Relaxed crystal structures

YMn3Al4O12 (Im-3), relaxed in r2SCAN:
{"group": "Im-3", "cell": {"a": 7.165}, "sites": [["Y", "2a", 0, 0, 0], ["Mn", "6b", 0, 0.5, 0.5], ["Al", "8c", 0.25, 0.25, 0.25], ["O", "24g", 0, 0.1806, 0.3029]]}

YNi3Mn4O12 (Im-3), relaxed in r2SCAN:
{"group": "Im-3", "cell": {"a": 7.249}, "sites": [["Y", "2a", 0, 0, 0], ["Ni", "6b", 0, 0.5, 0.5], ["Mn", "8c", 0.25, 0.25, 0.25], ["O", "24g", 0, 0.1819, 0.298]]}

YNi4Mn3O12 (Im-3), relaxed in r2SCAN:
{"group": "Im-3", "cell": {"a": 7.229}, "sites": [["Y", "2a", 0, 0, 0], ["Mn", "6b", 0, 0.5, 0.5], ["Ni", "8c", 0.25, 0.25, 0.25], ["O", "24g", 0, 0.1772, 0.3049]]}

NaMn3Ge4O12 (Im-3), relaxed in r2SCAN:
{"group": "Im-3", "cell": {"a": 7.286}, "sites": [["Na", "2a", 0, 0, 0], ["Mn", "6b", 0, 0.5, 0.5], ["Ge", "8c", 0.25, 0.25, 0.25], ["O", "24g", 0, 0.1962, 0.3014]]}

Ni3Mn4ThO12 (Im-3), relaxed in r2SCAN+U:
{"group": "Im-3", "cell": {"a": 7.385}, "sites": [["Th", "2a", 0, 0, 0], ["Ni", "6b", 0, 0.5, 0.5], ["Mn", "8c", 0.25, 0.25, 0.25], ["O", "24g", 0, 0.1813, 0.2969]]}

PbNi3Mn4O12 (Im-3), relaxed in r2SCAN:
{"group": "Im-3", "cell": {"a": 7.259}, "sites": [["Pb", "2a", 0, 0, 0], ["Ni", "6b", 0, 0.5, 0.5], ["Mn", "8c", 0.25, 0.25, 0.25], ["O", "24g", 0, 0.191, 0.3077]]}
